Relaxed surfaces of MnNb2 (P42/mnm)

Miller indices refer to the conventional cell with roughly a = 9.8 Å, c = 5.1 Å. A slab's termination, or an adsorbate's site, needn't be the most stable one. Unless it was free, the lattice is the bulk crystal's, which may come from another functional.

A (001) slab (20 Mn and 40 Nb atoms, net moment 6.9 μB), relaxed in r2SCAN with the first 30 atoms held:
60
Lattice="9.8038 0 0 0 9.8932 0 0 0 23.7691" pbc="T T F"
Nb 8.068 1.788 9.961
Nb 3.166 3.158 9.958
Nb 6.637 6.735 9.958
Nb 1.736 8.105 9.961
Nb 3.632 0.347 11.243
Nb 1.018 1.051 11.243
Mn 5.572 2.423 11.243
Nb 0.346 3.702 11.243
Mn 7.355 4.256 11.243
Mn 4.902 4.947 11.243
Mn 2.448 5.637 11.243
Nb 9.457 6.191 11.243
Mn 4.232 7.47 11.243
Nb 8.786 8.842 11.243
Nb 6.172 9.546 11.243
Nb 8.068 1.788 12.526
Nb 3.166 3.158 12.529
Nb 6.637 6.735 12.529
Nb 1.736 8.105 12.526
Mn 0 0 13.811
Mn 2.453 0.69 13.811
Nb 5.248 1.244 13.811
Mn 0.67 2.524 13.811
Nb 5.92 3.896 13.811
Nb 8.534 4.599 13.811
Nb 1.27 5.294 13.811
Nb 3.884 5.997 13.811
Mn 9.134 7.369 13.811
Nb 4.555 8.649 13.811
Mn 7.35 9.203 13.811
Nb 7.865 2.044 7.489
Nb 3.48 3.458 7.491
Nb 6.323 6.435 7.491
Nb 1.939 7.849 7.489
Mn 0 0 8.591
Mn 2.477 0.704 8.639
Mn 0.678 2.591 8.582
Mn 9.126 7.302 8.582
Mn 7.326 9.189 8.639
Nb 5.285 1.252 8.769
Nb 5.922 3.885 8.791
Nb 8.517 4.572 8.807
Nb 1.287 5.321 8.807
Nb 3.882 6.008 8.791
Nb 4.519 8.641 8.769
Nb 8.124 1.726 15.219
Nb 3.14 3.093 15.216
Nb 6.664 6.8 15.216
Nb 1.68 8.167 15.219
Nb 0.965 1.069 16.149
Nb 8.839 8.825 16.149
Nb 3.58 0.379 16.236
Nb 6.224 9.515 16.236
Nb 0.368 3.739 16.282
Mn 7.407 4.225 16.338
Mn 2.397 5.668 16.338
Nb 9.436 6.154 16.282
Mn 5.582 2.339 16.38
Mn 4.902 4.947 16.364
Mn 4.222 7.555 16.38

A (001) slab (20 Mn and 40 Nb atoms, net moment 6.8 μB), relaxed in r2SCAN:
60
Lattice="9.8038 0 0 0 9.8932 0 0 0 25.0545" pbc="T T F"
Nb 7.97 1.952 7.478
Nb 1.834 7.942 7.478
Mn 0 0 8.581
Mn 0.662 2.58 8.631
Mn 9.142 7.313 8.631
Mn 2.492 0.672 8.665
Mn 7.312 9.222 8.665
Nb 5.339 1.259 8.773
Nb 8.493 4.506 8.849
Nb 1.31 5.387 8.849
Nb 4.465 8.634 8.773
Nb 5.952 3.808 8.896
Nb 3.851 6.085 8.896
Nb 3.226 3.193 9.828
Nb 6.578 6.7 9.828
Nb 8.037 1.792 9.965
Nb 1.767 8.101 9.965
Nb 3.649 0.371 11.238
Nb 1.03 1.062 11.202
Nb 0.386 3.711 11.226
Nb 9.417 6.182 11.226
Nb 8.773 8.831 11.202
Nb 6.154 9.522 11.238
Mn 5.562 2.422 11.3
Mn 7.363 4.262 11.312
Mn 4.902 4.947 11.278
Mn 2.441 5.631 11.312
Mn 4.242 7.471 11.3
Nb 8.082 1.778 12.531
Nb 3.18 3.169 12.524
Nb 6.624 6.724 12.524
Nb 1.722 8.116 12.531
Mn 2.461 0.685 13.742
Mn 7.343 9.208 13.742
Mn 0 0 13.777
Nb 5.288 1.236 13.828
Mn 0.66 2.524 13.755
Nb 8.551 4.575 13.816
Nb 1.253 5.318 13.816
Mn 9.144 7.369 13.755
Nb 4.515 8.658 13.828
Nb 5.932 3.885 13.853
Nb 3.871 6.008 13.853
Nb 3.135 3.154 15.09
Nb 6.668 6.739 15.09
Nb 8.128 1.754 15.227
Nb 1.676 8.14 15.227
Nb 3.592 0.44 16.206
Nb 1.051 1.138 16.159
Nb 8.753 8.755 16.159
Nb 6.212 9.453 16.206
Nb 0.437 3.687 16.281
Nb 9.367 6.206 16.281
Mn 5.564 2.367 16.423
Mn 7.394 4.275 16.39
Mn 2.41 5.618 16.39
Mn 4.24 7.527 16.423
Mn 4.902 4.947 16.474
Nb 3.068 2.995 17.576
Nb 6.736 6.898 17.576

A (110) slab (20 Mn and 40 Nb atoms, net moment 9.3 μB), relaxed in r2SCAN:
60
Lattice="5.1357 0 0 0 13.928 0 0 0 27.4479" pbc="T T F"
Nb 0 2.475 7.567
Nb 0 11.486 7.561
Nb 2.568 4.115 7.929
Nb 1.401 6.999 7.917
Nb 3.734 6.999 7.917
Nb 2.568 9.851 7.94
Mn 2.568 12.647 7.917
Mn 2.568 1.354 7.963
Mn 0 4.757 8.841
Nb 0 0.062 8.85
Mn 0 9.233 8.924
Mn 2.568 0.059 10.221
Nb 1.282 2.579 10.246
Nb 3.853 2.579 10.246
Nb 2.568 5.531 10.234
Nb 1.28 11.474 10.192
Nb 3.856 11.474 10.192
Mn 0 7.015 10.265
Nb 2.568 8.529 10.297
Mn 0 4.812 11.513
Mn 0 9.287 11.556
Nb 0 0.088 11.679
Mn 2.568 1.39 12.483
Mn 2.568 12.763 12.453
Nb 2.568 4.218 12.585
Nb 2.568 9.914 12.616
Nb 1.281 7.077 12.755
Nb 3.855 7.077 12.755
Nb 0 2.445 13.094
Nb 0 11.683 13.063
Nb 0 4.709 14.353
Nb 0 9.398 14.385
Nb 1.281 0.077 14.693
Nb 3.855 0.077 14.693
Nb 2.568 11.167 14.832
Nb 2.568 2.935 14.863
Mn 2.568 5.764 14.965
Mn 2.568 8.318 14.995
Nb 0 7.065 15.769
Mn 0 2.341 15.934
Mn 0 11.794 15.892
Mn 0 0.139 17.183
Nb 2.568 1.623 17.214
Nb 1.282 4.574 17.202
Nb 3.853 4.574 17.202
Mn 2.568 7.094 17.227
Nb 2.568 12.553 17.151
Nb 1.28 9.608 17.255
Nb 3.856 9.608 17.255
Mn 0 11.849 18.524
Mn 0 2.396 18.607
Nb 0 7.092 18.597
Nb 1.401 0.154 19.531
Nb 3.734 0.154 19.531
Nb 2.568 3.039 19.519
Mn 2.568 5.799 19.485
Mn 2.568 8.434 19.53
Nb 2.568 11.23 19.508
Nb 0 4.679 19.881
Nb 0 9.596 19.887

A (101) slab (30 Mn and 60 Nb atoms, net moment 14.5 μB), relaxed in r2SCAN with the first 30 atoms held:
90
Lattice="9.8038 0 0 0 11.1468 0 0 0 27.8223" pbc="T T F"
Nb 3.884 1.275 11.948
Nb 1.018 6.848 11.948
Nb 1.736 3.737 12.118
Nb 3.166 9.311 12.118
Nb 1.27 0.651 12.272
Nb 3.632 6.224 12.272
Nb 8.534 0.034 12.592
Nb 6.172 5.607 12.592
Nb 6.637 2.52 12.747
Nb 8.068 8.094 12.747
Nb 8.786 4.983 12.916
Nb 5.92 10.556 12.916
Mn 4.232 3.765 13.548
Mn 0.67 9.339 13.548
Nb 9.457 2.63 14.138
Nb 5.248 8.203 14.138
Mn 2.448 2.138 14.393
Nb 1.736 4.919 14.394
Mn 2.453 7.711 14.393
Nb 3.166 10.493 14.394
Mn 4.902 1.525 14.711
Mn 0 7.099 14.711
Mn 7.355 0.913 15.029
Nb 6.637 3.705 15.028
Mn 7.35 6.486 15.029
Nb 8.068 9.278 15.028
Nb 0.346 0.421 15.285
Nb 4.555 5.994 15.285
Mn 9.134 4.859 15.874
Mn 5.572 10.432 15.874
Nb 1.701 1.192 7.615
Nb 1.065 4.58 7.619
Nb 3.201 6.765 7.615
Nb 3.837 10.153 7.619
Nb 3.506 3.916 7.887
Nb 1.396 9.489 7.887
Nb 6.137 3.207 8.233
Nb 8.076 5.525 8.161
Nb 8.568 8.78 8.233
Nb 6.63 11.098 8.161
Nb 8.854 2.733 8.553
Nb 5.852 8.307 8.553
Mn 4.234 1.397 8.915
Mn 0.668 6.97 8.915
Nb 9.408 0.27 9.496
Nb 5.298 5.843 9.496
Nb 1.754 2.515 9.816
Nb 3.148 8.088 9.816
Mn 2.482 5.343 9.923
Mn 2.42 10.917 9.923
Mn 0.016 4.757 10.196
Mn 4.885 10.33 10.196
Nb 6.649 1.331 10.413
Nb 8.057 6.904 10.413
Mn 7.348 4.132 10.507
Mn 7.358 9.705 10.507
Nb 4.568 3.641 10.74
Nb 0.334 9.215 10.74
Mn 9.141 2.494 11.332
Mn 5.565 8.067 11.332
Nb 3.892 3.627 16.506
Nb 1.009 9.201 16.506
Nb 3.148 0.541 16.686
Nb 1.754 6.114 16.686
Nb 1.267 3.011 16.809
Nb 3.635 8.585 16.809
Nb 8.531 2.383 17.111
Nb 6.175 7.957 17.111
Nb 6.629 4.912 17.33
Nb 8.077 10.485 17.33
Nb 5.891 1.72 17.506
Nb 8.814 7.293 17.506
Mn 0.676 0.579 18.083
Mn 4.226 6.152 18.083
Nb 9.456 4.891 18.632
Nb 5.25 10.465 18.632
Nb 3.218 1.805 18.885
Mn 2.418 4.511 18.916
Nb 1.684 7.379 18.885
Mn 2.484 10.084 18.916
Mn 4.898 3.878 19.287
Mn 0.004 9.452 19.287
Nb 8.019 0.603 19.491
Mn 7.366 3.269 19.545
Nb 6.687 6.176 19.491
Mn 7.34 8.842 19.545
Nb 0.31 2.672 19.637
Nb 4.592 8.246 19.637
Mn 5.514 1.488 20.414
Mn 9.191 7.061 20.414

A (100) slab (20 Mn and 40 Nb atoms, net moment 8.1 μB), relaxed in r2SCAN with the first 32 atoms held:
60
Lattice="5.1357 0 0 0 9.8038 0 0 0 34.2189" pbc="T T F"
Nb 0 8.534 11.989
Mn 2.568 4.902 12.337
Nb 0 1.27 12.684
Mn 2.568 2.448 13.027
Nb 0 3.884 13.387
Nb 2.568 9.457 13.581
Nb 1.282 6.637 14.125
Nb 3.853 6.637 14.125
Mn 0 9.134 14.759
Mn 2.568 4.232 14.86
Nb 1.285 1.736 15.495
Nb 3.85 1.736 15.495
Nb 0 4.555 16.039
Nb 2.568 8.786 16.232
Mn 0 7.35 16.593
Nb 2.568 6.172 16.936
Mn 0 0 17.283
Nb 2.568 3.632 17.631
Mn 0 2.453 17.973
Nb 2.568 1.018 18.334
Nb 0 5.248 18.528
Nb 1.285 8.068 19.072
Nb 3.85 8.068 19.072
Mn 2.568 5.572 19.706
Mn 0 0.67 19.807
Nb 1.282 3.166 20.441
Nb 3.853 3.166 20.441
Nb 2.568 0.346 20.985
Nb 0 5.92 21.179
Mn 2.568 7.355 21.54
Nb 0 8.534 21.882
Mn 2.568 4.902 22.23
Mn 0 9.696 7.301
Nb 2.568 3.638 7.946
Mn 0 2.473 8.053
Nb 2.568 1.033 8.558
Nb 0 5.185 8.659
Nb 1.25 8.039 9.283
Nb 3.886 8.039 9.283
Mn 2.568 5.563 9.751
Mn 0 0.648 9.88
Nb 1.283 3.157 10.543
Nb 3.853 3.157 10.543
Nb 2.568 0.339 11.09
Nb 0 5.908 11.261
Mn 2.568 7.353 11.66
Nb 0 1.27 22.561
Mn 2.568 2.44 22.896
Nb 0 3.891 23.271
Nb 2.568 9.459 23.515
Nb 1.282 6.643 24.006
Nb 3.854 6.643 24.006
Mn 0 9.153 24.721
Mn 2.568 4.222 24.803
Nb 1.236 1.795 25.25
Nb 3.9 1.795 25.25
Nb 0 4.62 25.863
Nb 2.568 8.668 26.001
Mn 0 7.331 26.53
Nb 2.568 6.127 26.598

A (111) slab (30 Mn and 60 Nb atoms, net moment 14.5 μB), relaxed in r2SCAN with the first 30 atoms held:
90
Lattice="11.0676 0 0 -2.3832 10.889 0 0 0 26.6074" pbc="T T F"
Nb 1.708 1.744 11.523
Nb 7.318 8.711 11.554
Nb 9.741 1.015 11.703
Mn 1.745 4.599 11.825
Mn -1.022 8.033 11.841
Mn 4.512 8.125 11.799
Mn 0.558 10.045 11.827
Nb 4.803 1.321 11.905
Nb 8.327 5.771 11.89
Nb 1.784 7.466 12.126
Mn 3.918 5.702 12.571
Nb 6.052 3.938 13.015
Nb 3.033 10.083 13.237
Mn 7.279 1.359 13.315
Mn 3.324 3.279 13.343
Mn 8.858 3.371 13.3
Nb -0.491 5.632 13.251
Mn 6.091 6.805 13.317
Nb -1.905 10.389 13.439
Nb 0.518 2.693 13.587
Nb 6.128 9.66 13.618
Nb 2.793 0.646 14.247
Nb 0.594 8.415 14.191
Nb 8.567 7.85 14.264
Mn 9.452 1.208 14.637
Nb 1.824 5.5 14.647
Nb 3.629 7.804 14.628
Nb 5.043 1.77 15.028
Nb 7.953 5.455 15.011
Nb 4.859 4.889 15.084
Nb -1.17 6.762 7.577
Nb 1.794 10.49 7.565
Mn 4.078 2.617 7.697
Mn 1.411 6.083 7.727
Mn 6.891 6.355 7.669
Mn 3.005 8.131 7.731
Nb -0.451 3.984 7.959
Nb -1.295 10.022 8.022
Nb 4.638 10.474 7.954
Nb 4.281 5.51 8.1
Mn 6.307 3.821 8.444
Nb 8.511 2 8.977
Mn 0.15 1.501 9.161
Nb 1.828 3.753 9.195
Mn 8.48 4.897 9.173
Nb 5.368 8.263 9.162
Mn 7.188 10.358 9.2
Mn 5.715 1.367 9.251
Nb 0.49 8.482 9.268
Nb 2.981 0.774 9.45
Nb 8.526 7.71 9.461
Nb 2.995 6.508 10.048
Nb -0.125 5.955 10.155
Nb 2.804 9.657 10.17
Nb 4.174 3.611 10.484
Nb 5.987 5.945 10.472
Mn -1.615 10.19 10.471
Nb 7.256 2.984 10.941
Nb -0.75 3.556 10.893
Nb 5.029 10.774 10.933
Nb -0.673 3.663 15.664
Nb 4.913 10.603 15.702
Mn 0.575 1.065 15.934
Nb 7.397 2.871 15.871
Mn -0.652 6.509 15.933
Mn 2.116 10.026 15.919
Nb 2.419 3.203 16.031
Nb 5.987 7.67 15.992
Mn 7.671 9.933 15.961
Nb -0.646 9.391 16.23
Mn 1.552 7.579 16.626
Nb 3.658 5.866 17.16
Nb 2.993 1 17.414
Mn 4.946 3.221 17.415
Mn 6.535 5.245 17.381
Nb 8.262 7.614 17.388
Nb 9.233 1.371 17.453
Mn 0.892 5.151 17.493
Mn 3.736 8.72 17.456
Nb 6.017 0.74 17.701
Nb 9.119 4.723 17.737
Nb 0.453 2.539 18.249
Nb 6.213 9.706 18.276
Nb -1.873 10.447 18.315
Nb -0.445 7.499 18.599
Nb 1.198 9.561 18.558
Mn 7.269 2.978 18.809
Nb 2.837 3.572 18.787
Nb 5.634 7.272 18.788
Nb 2.214 6.848 19.044

A (201) slab (30 Mn and 60 Nb atoms, net moment 14.7 μB), relaxed in r2SCAN:
90
Lattice="9.8038 0 0 0 14.2611 0 0 0 25.4794" pbc="T T F"
Nb 5.357 8.564 7.655
Mn 2.496 7.991 7.826
Nb 3.995 0.838 7.901
Nb 6.714 2.102 7.999
Nb 7.972 9.471 8.042
Mn 4.295 3.813 8.172
Nb 1.353 0.727 8.26
Mn 0.031 7.468 8.259
Mn 5.603 11.102 8.35
Nb 8.602 0.106 8.719
Nb 3.166 12.241 8.695
Nb 1.807 5.129 8.767
Mn 7.334 6.962 8.833
Nb 9.303 3.031 9.176
Nb 4.558 6.677 9.178
Nb 5.945 13.861 9.245
Nb 0.907 10.049 9.392
Mn 2.428 2.614 9.586
Nb 6.589 4.188 9.679
Nb 8.002 11.347 9.69
Nb 3.582 9.561 9.838
Mn 0.686 12.85 9.951
Mn 4.886 2.102 10.108
Mn 9.133 5.626 10.07
Nb 1.743 7.033 10.439
Nb 6.148 9.053 10.373
Nb 3.135 14.165 10.515
Mn 7.355 1.655 10.619
Nb 8.802 8.53 10.809
Nb 0.328 1.268 10.979
Nb 3.884 4.718 11.017
Nb 5.222 11.981 10.986
Nb 6.623 6.118 11.401
Mn 2.44 11.568 11.385
Nb 8.067 13.27 11.438
Nb 1.26 4.216 11.557
Mn 4.227 7.587 11.812
Mn -0.001 11.1 11.848
Mn 5.56 0.38 11.948
Nb 8.519 3.718 12.063
Nb 3.158 1.802 12.242
Nb 1.728 8.912 12.233
Mn 7.35 10.637 12.379
Nb 5.895 3.267 12.601
Nb 9.424 6.669 12.7
Nb 4.522 10.243 12.779
Nb 0.993 13.646 12.878
Mn 2.448 6.276 13.1
Nb 8.06 0.85 13.237
Nb 6.63 8.001 13.247
Nb 3.617 13.194 13.416
Mn 0.658 2.272 13.531
Mn 4.901 5.813 13.632
Mn 9.129 9.326 13.667
Nb 6.162 12.697 13.923
Nb 3.165 3.642 14.042
Mn 7.342 5.345 14.094
Nb 1.721 10.795 14.078
Nb 5.23 1.383 14.5
Nb 0.32 4.932 14.494
Nb 8.786 12.195 14.463
Nb 3.9 8.383 14.671
Mn 2.453 0.997 14.861
Nb 8.037 2.748 14.965
Nb 6.644 9.88 15.041
Nb 1.246 7.86 15.107
Mn 9.788 0.55 15.372
Mn 4.231 11.287 15.409
Mn 5.588 4.063 15.528
Nb 8.484 7.352 15.641
Nb 3.1 5.566 15.789
Nb 1.687 12.725 15.801
Mn 7.33 0.038 15.893
Nb 5.808 6.864 16.087
Nb 1.043 3.052 16.234
Nb 9.46 10.236 16.301
Nb 4.401 13.882 16.303
Mn 2.432 9.951 16.646
Nb 6.708 11.784 16.712
Nb 3.7 2.546 16.76
Nb 8.068 4.672 16.785
Mn 0.701 5.811 17.13
Nb 6.255 1.925 17.22
Mn 4.933 9.445 17.22
Mn 9.197 13.1 17.308
Nb 3.07 7.442 17.437
Nb 1.812 0.55 17.481
Nb 8.897 1.814 17.579
Mn 7.398 8.922 17.654
Nb 0.455 8.349 17.825

A (210) slab (30 Mn and 60 Nb atoms, net moment 20.8 μB), relaxed in r2SCAN with the first 36 atoms held:
90
Lattice="5.1357 0 0 0 21.9621 0 0 0 28.727" pbc="T T F"
Nb 2.568 6.936 11.82
Nb 0 12.42 11.806
Nb 2.568 14.266 11.879
Nb 1.282 21.915 11.946
Nb 3.853 21.915 11.946
Mn 0 19.401 12.504
Nb 1.285 9.657 12.591
Nb 3.85 9.657 12.591
Mn 2.568 2.308 12.761
Nb 1.285 16.922 12.931
Nb 3.85 16.922 12.931
Mn 0 7.178 13.018
Nb 1.282 4.663 13.576
Nb 3.853 4.663 13.576
Nb 2.568 12.312 13.643
Nb 0 14.159 13.716
Nb 2.568 19.643 13.702
Nb 0 1.873 14.158
Mn 2.568 0.429 14.483
Nb 2.568 7.531 14.49
Mn 0 11.414 14.48
Mn 2.568 14.979 14.622
Nb 0 21.184 14.708
Mn 0 8.913 14.969
Nb 0 18.604 15.231
Mn 2.568 2.847 15.316
Nb 2.568 10.296 15.449
Mn 0 6.412 15.458
Mn 2.568 17.397 15.456
Nb 0 15.954 15.781
Nb 0 3.667 16.223
Nb 2.568 20.145 16.236
Nb 2.568 5.514 16.295
Nb 1.282 13.163 16.363
Nb 3.853 13.163 16.363
Mn 0 10.648 16.921
Nb 2.568 1.229 7.73
Nb 0 20.959 7.652
Mn 2.568 11.036 8.235
Nb 1.294 18.469 8.339
Nb 3.842 18.469 8.339
Mn 0 15.905 8.494
Nb 1.297 3.656 8.703
Nb 3.839 3.656 8.703
Nb 0 0.974 9.248
Nb 2.568 21.095 9.205
Nb 2.568 6.3 9.336
Nb 1.287 13.379 9.273
Nb 3.849 13.379 9.273
Nb 0 10.654 9.845
Mn 2.568 9.136 10.048
Nb 2.568 16.293 10
Mn 0 20.206 10.124
Mn 2.568 1.72 10.274
Nb 0 8.001 10.325
Mn 0 17.654 10.552
Nb 0 5.457 10.775
Mn 2.568 11.586 10.882
Mn 0 15.16 11.032
Nb 2.568 19.037 11.043
Mn 2.568 4.198 11.083
Nb 0 2.755 11.394
Nb 1.289 0.901 17.006
Nb 3.847 0.901 17.006
Mn 2.568 15.503 17.234
Nb 1.285 8.174 17.356
Nb 3.851 8.174 17.356
Mn 0 20.383 17.435
Nb 1.264 17.868 17.908
Nb 3.871 17.868 17.908
Nb 2.568 3.553 18.07
Nb 0 5.46 18.133
Nb 2.568 10.916 18.131
Nb 0 15.083 18.463
Mn 0 2.651 18.829
Nb 2.568 20.746 18.843
Mn 2.568 13.61 18.966
Mn 2.568 6.265 19.123
Nb 0 12.423 19.06
Mn 0 0.089 19.453
Nb 0 9.904 19.572
Nb 2.568 1.498 19.743
Mn 2.568 16.147 19.822
Mn 2.568 8.728 19.933
Mn 0 19.454 19.881
Nb 0 7.245 20.044
Nb 1.214 4.38 20.607
Nb 3.922 4.38 20.607
Nb 2.568 11.443 20.558
Mn 0 1.918 21.398
